Relaxed surfaces of FeRh6Ga5 (Cmmm)

Miller indices refer to the conventional cell with roughly a = 4.3 Å, b = 12.9 Å, c = 6.1 Å. A slab's termination, or an adsorbate's site, needn't be the most stable one. Unless it was free, the lattice is the bulk crystal's, which may come from another functional.

A (100) slab (4 Fe, 20 Ga and 24 Rh atoms), relaxed in RPBE:
48
Lattice="6.0984 0 0 0 12.9398 0 0 0 20.8069" pbc="T T F"
Ga 3.049 0 7
Ga 3.049 4.32 6.96
Ga 3.049 8.62 6.96
Ga 0 4.347 7.103
Ga 0 8.593 7.103
Fe 0 0 7.19
Rh 1.53 2.186 7.291
Rh 4.568 2.186 7.291
Rh 1.547 6.47 7.265
Rh 4.551 6.47 7.265
Rh 1.53 10.754 7.291
Rh 4.568 10.754 7.291
Rh 1.536 0 9.326
Rh 4.563 0 9.326
Ga 0 2.121 9.331
Ga 3.049 2.168 9.318
Fe 0 6.47 9.303
Ga 3.049 6.47 9.323
Ga 0 10.819 9.331
Ga 3.049 10.772 9.318
Rh 1.526 4.324 9.376
Rh 4.572 4.324 9.376
Rh 1.526 8.616 9.376
Rh 4.572 8.616 9.376
Rh 1.526 2.146 11.431
Rh 4.573 2.146 11.431
Rh 1.526 10.794 11.431
Rh 4.573 10.794 11.431
Fe 0 0 11.503
Ga 3.049 0 11.484
Ga 0 4.349 11.476
Ga 3.049 4.302 11.489
Rh 1.536 6.47 11.481
Rh 4.563 6.47 11.481
Ga 0 8.591 11.476
Ga 3.049 8.638 11.489
Rh 1.548 0 13.542
Rh 4.551 0 13.542
Rh 1.531 4.284 13.516
Rh 4.567 4.284 13.516
Rh 1.531 8.656 13.516
Rh 4.567 8.656 13.516
Fe 0 6.47 13.617
Ga 0 2.123 13.704
Ga 0 10.816 13.704
Ga 3.049 2.15 13.847
Ga 3.049 6.47 13.806
Ga 3.049 10.79 13.847

A (100) slab with H added as an adsorbate (4 Fe, 20 Ga, 1 H and 24 Rh atoms, net moment 0.1 μB), relaxed in RPBE with the first 24 atoms held:
49
Lattice="6.0984 0 0 0 12.9398 0 0 0 20.8069" pbc="T T F"
Ga 3.049 4.32 5.71
Ga 3.049 8.62 5.71
Ga 3.049 0 5.75
Fe 0 0 5.94
Ga 0 4.347 5.853
Ga 0 8.593 5.853
Rh 1.53 2.186 6.041
Rh 4.568 2.186 6.041
Rh 1.547 6.47 6.015
Rh 4.551 6.47 6.015
Rh 1.53 10.754 6.041
Rh 4.568 10.754 6.041
Rh 1.536 0 8.076
Rh 4.563 0 8.076
Ga 0 2.121 8.081
Ga 3.049 2.168 8.068
Rh 1.526 4.324 8.126
Rh 4.572 4.324 8.126
Fe 0 6.47 8.053
Ga 3.049 6.47 8.073
Rh 1.526 8.616 8.126
Rh 4.572 8.616 8.126
Ga 0 10.819 8.081
Ga 3.049 10.772 8.068
Ga 3.049 0.005 10.23
Rh 1.528 2.155 10.178
Rh 4.571 2.155 10.178
Ga 0 4.346 10.226
Rh 1.538 6.464 10.234
Rh 4.56 6.464 10.234
Ga 0 8.59 10.226
Ga 3.049 8.64 10.233
Rh 1.526 10.799 10.174
Rh 4.573 10.799 10.174
Fe 0 0 10.251
Ga 3.049 4.302 10.26
Rh 1.504 4.262 12.309
Rh 4.594 4.262 12.309
Rh 1.536 8.675 12.256
Rh 4.563 8.675 12.256
Rh 1.554 12.937 12.288
Rh 4.545 12.937 12.288
Ga 0 2.086 12.434
Fe 0 6.529 12.377
Ga 0 10.823 12.451
Ga 3.049 2.143 12.633
Ga 3.049 6.476 12.559
Ga 3.049 10.802 12.608
H 0 4.874 13.232

A (100) slab with H added as an adsorbate (4 Fe, 20 Ga, 1 H and 24 Rh atoms, net moment 0.1 μB), relaxed in RPBE with the first 24 atoms held:
49
Lattice="6.0984 0 0 0 12.9398 0 0 0 20.8069" pbc="T T F"
Ga 3.049 4.32 5.71
Ga 3.049 8.62 5.71
Ga 3.049 0 5.75
Fe 0 0 5.94
Ga 0 4.347 5.853
Ga 0 8.593 5.853
Rh 1.53 2.186 6.041
Rh 4.568 2.186 6.041
Rh 1.547 6.47 6.015
Rh 4.551 6.47 6.015
Rh 1.53 10.754 6.041
Rh 4.568 10.754 6.041
Rh 1.536 0 8.076
Rh 4.563 0 8.076
Ga 0 2.121 8.081
Ga 3.049 2.168 8.068
Rh 1.526 4.324 8.126
Rh 4.572 4.324 8.126
Fe 0 6.47 8.053
Ga 3.049 6.47 8.073
Rh 1.526 8.616 8.126
Rh 4.572 8.616 8.126
Ga 0 10.819 8.081
Ga 3.049 10.772 8.068
Ga 3.032 -0.001 10.24
Rh 1.526 2.144 10.187
Rh 4.573 2.123 10.183
Ga 3.051 4.3 10.237
Ga 6.097 4.347 10.223
Rh 1.536 6.47 10.237
Rh 4.567 6.47 10.223
Ga -0.001 8.592 10.222
Ga 3.052 8.639 10.237
Rh 1.526 10.795 10.186
Rh 4.573 10.816 10.182
Fe 0.006 0 10.251
Rh 1.529 4.272 12.269
Rh 4.571 4.29 12.256
Rh 1.53 8.668 12.269
Rh 4.571 8.654 12.255
Rh 1.512 12.938 12.302
Rh 4.508 0.003 12.37
Fe 6.096 6.471 12.366
Ga 6.076 2.121 12.466
Ga 6.077 10.819 12.464
Ga 3.069 2.159 12.593
Ga 3.048 6.471 12.552
Ga 3.069 10.782 12.593
H 4.424 0.001 13.969

A (100) slab with S added as an adsorbate (4 Fe, 20 Ga, 24 Rh and 1 S atoms, net moment 0.4 μB), relaxed in RPBE with the first 24 atoms held:
49
Lattice="6.0984 0 0 0 12.9398 0 0 0 20.8069" pbc="T T F"
Ga 3.049 4.32 5.71
Ga 3.049 8.62 5.71
Ga 3.049 0 5.75
Fe 0 0 5.94
Ga 0 4.347 5.853
Ga 0 8.593 5.853
Rh 1.53 2.186 6.041
Rh 4.568 2.186 6.041
Rh 1.547 6.47 6.015
Rh 4.551 6.47 6.015
Rh 1.53 10.754 6.041
Rh 4.568 10.754 6.041
Rh 1.536 0 8.076
Rh 4.563 0 8.076
Ga 0 2.121 8.081
Ga 3.049 2.168 8.068
Rh 1.526 4.324 8.126
Rh 4.572 4.324 8.126
Fe 0 6.47 8.053
Ga 3.049 6.47 8.073
Rh 1.526 8.616 8.126
Rh 4.572 8.616 8.126
Ga 0 10.819 8.081
Ga 3.049 10.772 8.068
Fe 0 -0.001 10.243
Rh 1.535 2.166 10.184
Rh 4.563 2.166 10.184
Ga 0 4.338 10.237
Rh 1.529 6.446 10.242
Rh 4.569 6.446 10.242
Ga 0 8.58 10.227
Ga 3.049 8.636 10.227
Rh 1.523 10.797 10.17
Rh 4.575 10.797 10.17
Ga 3.049 12.938 10.226
Ga 3.049 4.303 10.283
Rh 1.543 8.692 12.254
Rh 4.555 8.692 12.254
Rh 1.556 12.916 12.286
Rh 4.543 12.916 12.286
Ga 0 2.017 12.414
Rh 1.463 4.219 12.368
Rh 4.635 4.219 12.368
Fe 0 6.606 12.429
Ga 0 10.819 12.448
Ga 3.049 6.484 12.511
Ga 3.049 2.121 12.615
Ga 3.049 10.798 12.632
S 0 5.096 14.021
